Relaxed structures from a DFT study of SiCH3 adsorbed on Si-terminated MnP-type RhSi(011) (axes b < a < c)

They can include metastable forms and reference structures, such as a clean host or a free molecule. Learned potentials proposed many of the starting structures, and made any amorphous part.

A slab (CH3Rh48Si49), relaxed in rev-vdW-DF2 with the first 48 atoms held:
101
Lattice="13.2151 0 0 -5.5688 11.9845 0 0 0 25" pbc="T T F"
Si 12.645 1.027 6
Si 5.431 1.414 6
Si 7.949 4.023 6
Si 0.735 4.41 6
Si 3.253 7.019 6
Si 9.255 7.406 6
Si -1.443 10.016 6
Si 4.559 10.403 6
Rh 10.353 0.718 6.726
Rh 1.421 2.201 6.726
Rh 5.657 3.714 6.726
Rh 9.94 5.197 6.726
Rh 0.961 6.71 6.726
Rh 5.244 8.194 6.726
Rh -3.735 9.707 6.726
Rh 0.548 11.19 6.726
Rh 3.475 0.243 6.992
Rh 7.711 1.756 6.992
Rh -1.221 3.239 6.992
Rh 3.015 4.752 6.992
Rh 7.298 6.235 6.992
Rh -1.681 7.748 6.992
Rh 2.602 9.231 6.992
Rh 6.838 10.744 6.992
Si 3.701 2.543 7.718
Si 9.702 2.93 7.718
Si -0.995 5.539 7.718
Si 5.006 5.926 7.718
Si 7.524 8.535 7.718
Si 0.31 8.922 7.718
Si 2.828 11.531 7.718
Si -4.386 11.918 7.718
Si 0.161 2.173 8.795
Si 6.162 2.559 8.795
Si 8.68 5.169 8.795
Si 1.466 5.556 8.795
Si 3.984 8.165 8.795
Si -3.23 8.552 8.795
Si -0.712 11.161 8.795
Si 5.289 11.548 8.795
Rh 6.848 0.35 9.521
Rh 11.084 1.863 9.521
Rh 2.152 3.346 9.521
Rh 6.388 4.859 9.521
Rh -2.544 6.343 9.521
Rh 1.692 7.856 9.521
Rh 5.975 9.339 9.521
Rh -3.004 10.852 9.521
Rh 4.219 1.396 9.736
Rh 8.452 2.923 9.738
Rh 3.749 5.918 9.74
Rh 8.044 7.39 9.736
Rh -0.947 8.913 9.739
Rh -0.479 4.387 9.774
Rh 3.366 10.413 9.77
Rh 7.572 11.879 9.751
Si 9.118 0.719 10.503
Si 1.921 1.089 10.495
Si 4.429 3.706 10.484
Si 10.45 4.085 10.511
Si -0.27 6.709 10.491
Si 5.756 7.085 10.485
Si 8.257 9.678 10.497
Si 1.064 10.074 10.49
Si 11.748 0.822 11.482
Si 5.62 0.474 11.661
Si 0.919 3.457 11.687
Si 7.026 3.803 11.667
Si 9.454 6.492 11.665
Si 2.326 6.807 11.664
Si 4.786 9.482 11.668
Si -2.366 9.797 11.651
Rh 3.297 0.205 12.268
Rh 7.731 1.58 12.281
Rh 3.015 4.583 12.275
Rh 7.156 6.182 12.274
Rh -1.675 7.6 12.294
Rh 2.471 9.191 12.293
Rh -1.368 3.112 12.393
Rh 5.024 2.648 12.504
Rh 9.254 4.189 12.524
Rh 0.324 5.649 12.506
Rh 4.551 7.176 12.505
Rh 8.824 8.675 12.542
Rh -0.147 10.177 12.514
Rh 6.801 10.637 12.502
Rh 4.228 11.667 12.621
Rh 0.677 1.153 12.682
Si 5.25 4.96 13.03
Si 0.565 7.962 13.041
Si 9.892 2.007 13.127
Si 2.716 2.37 13.083
Si -1.97 5.363 13.056
Si 6.53 8.333 13.108
Si -4.081 10.938 13.08
Si 1.856 11.348 13.064
Si 11.843 0.525 13.947
C 11.813 0.572 15.833
H 10.928 0.038 16.208
H 12.721 0.077 16.209
H 11.797 1.611 16.19

A slab (CH3Rh48Si49), relaxed in rev-vdW-DF2 with the first 48 atoms held:
101
Lattice="13.2151 0 0 -5.5688 11.9845 0 0 0 25" pbc="T T F"
Si 12.645 1.027 6
Si 5.431 1.414 6
Si 7.949 4.023 6
Si 0.735 4.41 6
Si 3.253 7.019 6
Si 9.255 7.406 6
Si -1.443 10.016 6
Si 4.559 10.403 6
Rh 10.353 0.718 6.726
Rh 1.421 2.201 6.726
Rh 5.657 3.714 6.726
Rh 9.94 5.197 6.726
Rh 0.961 6.71 6.726
Rh 5.244 8.194 6.726
Rh -3.735 9.707 6.726
Rh 0.548 11.19 6.726
Rh 3.475 0.243 6.992
Rh 7.711 1.756 6.992
Rh -1.221 3.239 6.992
Rh 3.015 4.752 6.992
Rh 7.298 6.235 6.992
Rh -1.681 7.748 6.992
Rh 2.602 9.231 6.992
Rh 6.838 10.744 6.992
Si 3.701 2.543 7.718
Si 9.702 2.93 7.718
Si -0.995 5.539 7.718
Si 5.006 5.926 7.718
Si 7.524 8.535 7.718
Si 0.31 8.922 7.718
Si 2.828 11.531 7.718
Si -4.386 11.918 7.718
Si 0.161 2.173 8.795
Si 6.162 2.559 8.795
Si 8.68 5.169 8.795
Si 1.466 5.556 8.795
Si 3.984 8.165 8.795
Si -3.23 8.552 8.795
Si -0.712 11.161 8.795
Si 5.289 11.548 8.795
Rh 6.848 0.35 9.521
Rh 11.084 1.863 9.521
Rh 2.152 3.346 9.521
Rh 6.388 4.859 9.521
Rh -2.544 6.343 9.521
Rh 1.692 7.856 9.521
Rh 5.975 9.339 9.521
Rh -3.004 10.852 9.521
Rh -0.477 4.392 9.736
Rh 3.756 5.919 9.738
Rh -0.947 8.914 9.74
Rh 3.348 10.386 9.736
Rh 7.572 11.909 9.739
Rh 4.238 1.425 9.77
Rh 8.445 2.891 9.751
Rh 8.04 7.383 9.773
Si 9.13 0.69 10.497
Si 1.936 1.085 10.49
Si 4.422 3.715 10.503
Si 10.44 4.085 10.495
Si -0.267 6.702 10.484
Si 5.754 7.081 10.511
Si 8.25 9.705 10.491
Si 1.06 10.081 10.485
Si 7.052 3.818 11.483
Si 5.658 0.494 11.668
Si 11.722 0.809 11.651
Si 0.924 3.47 11.661
Si 9.439 6.454 11.687
Si 2.33 6.799 11.667
Si 4.758 9.489 11.665
Si -2.37 9.803 11.664
Rh 3.344 0.203 12.293
Rh -1.399 3.201 12.268
Rh 3.035 4.576 12.281
Rh -1.681 7.58 12.275
Rh 2.46 9.179 12.274
Rh 6.844 10.597 12.294
Rh 7.151 6.108 12.394
Rh 0.726 1.189 12.514
Rh 7.674 1.648 12.501
Rh 0.328 5.644 12.504
Rh 4.558 7.186 12.524
Rh 8.844 8.645 12.506
Rh -0.145 10.172 12.505
Rh 4.128 11.672 12.542
Rh 5.101 2.679 12.621
Rh 9.196 4.15 12.682
Si 0.554 7.956 13.03
Si -4.131 10.958 13.041
Si 10.007 1.95 13.08
Si 2.729 2.359 13.064
Si 5.196 5.004 13.127
Si -1.98 5.366 13.083
Si 6.549 8.36 13.056
Si 1.834 11.329 13.108
Si 7.148 3.521 13.947
C 7.112 3.567 15.833
H 6.243 3.005 16.205
H 8.035 3.103 16.212
H 7.059 4.605 16.19

A slab (CH3Rh48Si49), relaxed in rev-vdW-DF2 with the first 48 atoms held:
101
Lattice="13.2151 0 0 -5.5688 11.9845 0 0 0 25" pbc="T T F"
Si 12.645 1.027 6
Si 5.431 1.414 6
Si 7.949 4.023 6
Si 0.735 4.41 6
Si 3.253 7.019 6
Si 9.255 7.406 6
Si -1.443 10.016 6
Si 4.559 10.403 6
Rh 10.353 0.718 6.726
Rh 1.421 2.201 6.726
Rh 5.657 3.714 6.726
Rh 9.94 5.197 6.726
Rh 0.961 6.71 6.726
Rh 5.244 8.194 6.726
Rh -3.735 9.707 6.726
Rh 0.548 11.19 6.726
Rh 3.475 0.243 6.992
Rh 7.711 1.756 6.992
Rh -1.221 3.239 6.992
Rh 3.015 4.752 6.992
Rh 7.298 6.235 6.992
Rh -1.681 7.748 6.992
Rh 2.602 9.231 6.992
Rh 6.838 10.744 6.992
Si 3.701 2.543 7.718
Si 9.702 2.93 7.718
Si -0.995 5.539 7.718
Si 5.006 5.926 7.718
Si 7.524 8.535 7.718
Si 0.31 8.922 7.718
Si 2.828 11.531 7.718
Si -4.386 11.918 7.718
Si 0.161 2.173 8.795
Si 6.162 2.559 8.795
Si 8.68 5.169 8.795
Si 1.466 5.556 8.795
Si 3.984 8.165 8.795
Si -3.23 8.552 8.795
Si -0.712 11.161 8.795
Si 5.289 11.548 8.795
Rh 6.848 0.35 9.521
Rh 11.084 1.863 9.521
Rh 2.152 3.346 9.521
Rh 6.388 4.859 9.521
Rh -2.544 6.343 9.521
Rh 1.692 7.856 9.521
Rh 5.975 9.339 9.521
Rh -3.004 10.852 9.521
Rh 4.221 1.396 9.714
Rh 8.442 2.918 9.74
Rh -0.47 4.396 9.739
Rh 3.742 5.916 9.734
Rh 8.052 7.395 9.738
Rh 3.348 10.386 9.736
Rh 7.563 11.903 9.726
Rh -0.941 8.919 9.753
Si 9.127 0.707 10.489
Si 1.906 1.095 10.461
Si 4.422 3.705 10.474
Si 10.455 4.075 10.482
Si -0.278 6.7 10.504
Si 5.751 7.079 10.483
Si 8.232 9.717 10.494
Si 1.048 10.084 10.487
Si 5.655 0.46 11.627
Si -2.432 9.754 11.608
Si 11.73 0.771 11.679
Si 0.926 3.424 11.677
Si 7.015 3.791 11.668
Si 9.444 6.429 11.658
Si 2.301 6.782 11.668
Si 4.741 9.458 11.672
Rh 3.389 0.145 12.172
Rh 2.395 9.179 12.248
Rh 7.707 1.574 12.284
Rh -1.366 3.149 12.261
Rh 3.006 4.559 12.265
Rh 7.129 6.156 12.267
Rh -1.689 7.563 12.307
Rh 6.846 10.547 12.302
Rh 8.833 8.594 12.441
Rh 0.754 1.088 12.504
Rh 5.017 2.63 12.482
Rh 9.242 4.146 12.502
Rh 0.32 5.625 12.516
Rh 4.522 7.163 12.496
Rh 4.132 11.623 12.508
Rh -0.234 10.149 12.703
Si 9.949 1.938 13.039
Si 2.718 2.302 13.04
Si 5.232 4.941 13.03
Si -1.985 5.324 13.059
Si 0.532 7.932 13.078
Si 6.532 8.33 13.059
Si 1.823 11.335 13.086
Si -4.119 10.846 13.33
Si -1.938 10.94 14.241
H 5.03 0.264 15.832
C -1.48 11.686 15.914
H 3.287 0.376 16.253
H -1.354 10.89 16.662

A slab (CH3Rh48Si49), relaxed in rev-vdW-DF2 with the first 48 atoms held:
101
Lattice="13.2151 0 0 -5.5688 11.9845 0 0 0 25" pbc="T T F"
Si 12.645 1.027 6
Si 5.431 1.414 6
Si 7.949 4.023 6
Si 0.735 4.41 6
Si 3.253 7.019 6
Si 9.255 7.406 6
Si -1.443 10.016 6
Si 4.559 10.403 6
Rh 10.353 0.718 6.726
Rh 1.421 2.201 6.726
Rh 5.657 3.714 6.726
Rh 9.94 5.197 6.726
Rh 0.961 6.71 6.726
Rh 5.244 8.194 6.726
Rh -3.735 9.707 6.726
Rh 0.548 11.19 6.726
Rh 3.475 0.243 6.992
Rh 7.711 1.756 6.992
Rh -1.221 3.239 6.992
Rh 3.015 4.752 6.992
Rh 7.298 6.235 6.992
Rh -1.681 7.748 6.992
Rh 2.602 9.231 6.992
Rh 6.838 10.744 6.992
Si 3.701 2.543 7.718
Si 9.702 2.93 7.718
Si -0.995 5.539 7.718
Si 5.006 5.926 7.718
Si 7.524 8.535 7.718
Si 0.31 8.922 7.718
Si 2.828 11.531 7.718
Si -4.386 11.918 7.718
Si 0.161 2.173 8.795
Si 6.162 2.559 8.795
Si 8.68 5.169 8.795
Si 1.466 5.556 8.795
Si 3.984 8.165 8.795
Si -3.23 8.552 8.795
Si -0.712 11.161 8.795
Si 5.289 11.548 8.795
Rh 6.848 0.35 9.521
Rh 11.084 1.863 9.521
Rh 2.152 3.346 9.521
Rh 6.388 4.859 9.521
Rh -2.544 6.343 9.521
Rh 1.692 7.856 9.521
Rh 5.975 9.339 9.521
Rh -3.004 10.852 9.521
Rh 4.226 1.405 9.744
Rh 8.44 2.925 9.737
Rh -0.474 4.391 9.735
Rh 3.752 5.927 9.74
Rh 8.048 7.388 9.724
Rh -0.951 8.913 9.737
Rh 3.352 10.381 9.736
Rh 7.566 11.903 9.73
Si 9.121 0.711 10.475
Si 1.924 1.083 10.483
Si 4.423 3.717 10.481
Si 10.447 4.076 10.48
Si -0.271 6.702 10.478
Si 5.752 7.096 10.472
Si 8.241 9.698 10.469
Si 1.064 10.065 10.486
Si 9.455 6.449 11.631
Si 5.609 0.436 11.658
Si 11.696 0.788 11.658
Si 0.903 3.438 11.661
Si 6.956 3.788 11.697
Si 2.313 6.775 11.664
Si 4.757 9.401 11.672
Si -2.391 9.775 11.666
Rh 2.983 4.548 12.24
Rh 7.166 6.122 12.181
Rh 3.302 0.152 12.261
Rh 7.696 1.571 12.258
Rh -1.395 3.156 12.266
Rh -1.688 7.571 12.267
Rh 2.451 9.141 12.276
Rh 6.823 10.566 12.253
Rh 0.701 1.15 12.501
Rh 4.991 2.603 12.477
Rh 9.223 4.159 12.496
Rh 0.307 5.626 12.488
Rh 4.543 7.074 12.494
Rh 8.814 8.61 12.462
Rh -0.158 10.14 12.501
Rh 4.138 11.612 12.48
Si 9.921 1.939 13.03
Si -1.993 5.333 13.045
Si 0.544 7.927 13.037
Si -4.168 10.915 13.047
Si 1.84 11.321 13.041
Si 2.683 2.328 13.066
Si 6.503 8.39 13.181
Si 5.128 4.837 13.262
Si 6.307 6.426 14.405
C 6.838 6.31 16.209
H 7.128 5.276 16.442
H 7.687 6.983 16.39
H 6.002 6.603 16.86
